Relaxed surfaces of HgGa2O4 (C2/m)

Miller indices refer to the conventional cell with roughly a = 14.9 Å, b = 3.0 Å, c = 3.9 Å, beta = 95.1°. A slab's termination, or an adsorbate's site, needn't be the most stable one. Unless it was free, the lattice is the bulk crystal's, which may come from another functional.

A (201) slab (8 Ga, 4 Hg and 16 O atoms), relaxed in r2SCAN:
28
Lattice="3.0104 0 0 1.5052 8.6079 0 0 0 25.9558" pbc="T T F"
O 3.01 8.232 7.111
O 3.01 2.049 7.837
Ga 1.505 7.258 7.794
Hg 3.01 4.01 8.121
O 3.01 5.998 8.165
Ga 1.505 1.009 8.471
O 1.505 8.432 9.306
O 1.505 1.754 10.319
O 3.01 4.21 10.96
Ga 3.01 0.606 11.074
Hg 3.01 6.179 11.409
Ga 1.505 3.137 11.683
O 3.01 8.156 11.809
O 3.01 1.982 12.461
O 1.505 3.875 13.495
O 3.01 6.309 14.147
Ga 3.01 2.719 14.273
Hg 3.01 8.286 14.547
Ga 1.505 5.25 14.882
O 1.505 1.646 14.996
O 3.01 4.103 15.637
O 1.505 6.033 16.65
Ga 3.01 4.847 17.484
Hg 1.505 1.846 17.834
O 3.01 8.466 17.791
O 1.505 3.808 18.118
Ga 1.505 7.207 18.162
O 3.01 6.232 18.844

A (001) slab (8 Ga, 4 Hg and 16 O atoms), relaxed in r2SCAN:
28
Lattice="3.0104 0 0 1.5052 7.2927 0 0 0 27.9788" pbc="T T F"
O 1.505 6.136 7.012
O 1.505 3.633 7.3
Ga 3.01 4.856 7.319
Hg 3.01 0.475 8.173
O 3.01 4.732 9.22
Ga 1.505 3.348 9.276
O 3.01 2.085 9.375
O 1.505 6.556 10.881
Ga 3.01 5.291 11.057
O 1.505 3.894 11.178
Hg 3.01 0.867 12.087
O 3.01 5.109 12.991
Ga 1.505 3.728 13.129
O 3.01 2.469 13.302
O 1.505 6.967 14.677
Ga 3.01 5.708 14.85
O 1.505 4.327 14.988
Hg 3.01 1.276 15.892
O 3.01 5.542 16.8
Ga 1.505 4.145 16.922
O 3.01 2.88 17.098
O 3.01 0.058 18.604
Ga 3.01 6.088 18.702
O 1.505 4.704 18.759
Hg 3.01 1.668 19.805
Ga 1.505 4.58 20.659
O 3.01 5.803 20.679
O 3.01 3.3 20.967

A (100) slab (8 Ga, 4 Hg and 16 O atoms), relaxed in r2SCAN:
28
Lattice="4.8707 0 0 1.1494 4.7331 0 0 0 28.6337" pbc="T T F"
Hg 0.435 0.342 7.912
O 1.972 1.55 8.474
O 4.918 3.867 8.474
Ga 2.869 0.341 9.771
Ga 1.009 2.708 9.771
O 4.378 1.519 10.197
O 2.51 3.896 10.197
O 1.938 1.524 11.184
O 4.944 3.887 11.183
Ga 0.435 0.342 11.595
Ga 3.444 2.708 11.58
O 4.389 1.538 12.857
O 2.53 3.902 12.857
Hg 3.298 0.679 14.317
Hg 1.438 3.045 14.317
O 5.218 2.186 15.776
O 3.356 4.555 15.776
Ga 4.302 3.382 17.039
Ga 1.292 1.016 17.053
O 2.798 2.2 17.45
O 5.813 4.57 17.451
O 5.229 2.205 18.437
O 3.376 4.561 18.437
Ga 3.728 1.016 18.862
Ga 1.867 3.383 18.862
O 2.764 2.173 20.16
O 5.838 4.59 20.16
Hg 4.301 3.382 20.721

A (310) slab (10 Ga, 5 Hg and 20 O atoms), relaxed in r2SCAN:
35
Lattice="3.829 0 0 -0.8165 8.5386 0 0 0 25.9069" pbc="T T F"
O 0.628 2.512 7.266
O 2.492 0.261 7.434
Ga 0.589 0.74 7.774
Hg 2.991 3.768 7.783
Ga 1.686 7.054 8.176
O -0.23 7.288 8.212
O 1.674 5.162 8.524
O 0.607 0.916 9.745
O 1.67 7.321 10.116
Ga -0.237 7.625 10.344
Hg 3.043 2.214 10.404
Ga 1.662 5.304 10.516
O -0.247 5.654 10.765
O 1.633 3.464 11.119
O -0.221 7.854 12.277
O 1.649 5.672 12.585
Ga -0.261 5.975 12.82
Hg 3.013 0.578 12.953
Ga 1.64 3.721 13.087
O -0.27 4.023 13.322
O 1.601 1.841 13.63
O -0.254 6.231 14.788
O 1.627 4.042 15.142
Ga -0.283 4.391 15.391
Hg 2.165 7.481 15.503
Ga 1.617 2.07 15.563
O 3.538 2.375 15.791
O 1.589 0.241 16.162
O -0.294 4.533 17.383
O 1.61 2.408 17.695
Ga 3.523 2.641 17.731
Ga 1.607 0.417 18.133
Hg 2.218 5.928 18.124
O 3.533 0.896 18.472
O 0.752 7.184 18.641
